Relaxed surfaces of SnTaO3 (C2)

Miller indices refer to the conventional cell with roughly a = 5.4 Å, b = 9.3 Å, c = 7.1 Å, beta = 103.1°. A slab's termination, or an adsorbate's site, needn't be the most stable one. Unless it was free, the lattice is the bulk crystal's, which may come from another functional.

A (001) slab (24 O, 8 Sn and 8 Ta atoms), relaxed in r2SCAN:
40
Lattice="5.3027 0 0 0 9.1845 0 0 0 28.6172" pbc="T T F"
Sn 5.219 7.391 7.842
Sn 2.577 6.104 8.253
O 2.857 1.434 9.649
O 4.949 3.394 9.664
O 2.38 4.489 9.714
O 5.018 8.642 9.656
O 0.194 6.13 9.8
O 2.409 7.646 9.823
Ta 3.349 2.985 10.684
Ta 3.421 9.12 10.72
Ta 0.67 4.486 10.844
Ta 0.722 7.57 11.114
O 1.75 3.217 11.787
O 4.016 1.493 11.861
O 1.847 8.915 11.915
O 4.365 4.231 11.978
O 1.202 6.007 12.103
O 4.462 8.039 12.054
Sn 4.359 1.367 14.103
Sn 4.188 4.426 14.198
Sn 1.717 9.019 14.419
Sn 1.546 5.959 14.514
O 4.704 1.415 16.514
O 1.444 3.447 16.564
O 1.541 8.823 16.639
O 4.058 4.323 16.702
O 1.889 6.086 16.756
O 4.156 7.809 16.83
Ta 5.183 2.978 17.503
Ta 5.236 9.078 17.773
Ta 2.484 4.528 17.897
Ta 2.556 7.577 17.933
O 0.409 1.538 18.817
O 3.496 3.054 18.795
O 3.525 9.081 18.903
O 0.888 4.049 18.962
O 3.048 6.027 18.968
O 0.956 7.986 18.953
Sn 3.328 1.511 20.364
Sn 0.687 2.799 20.775
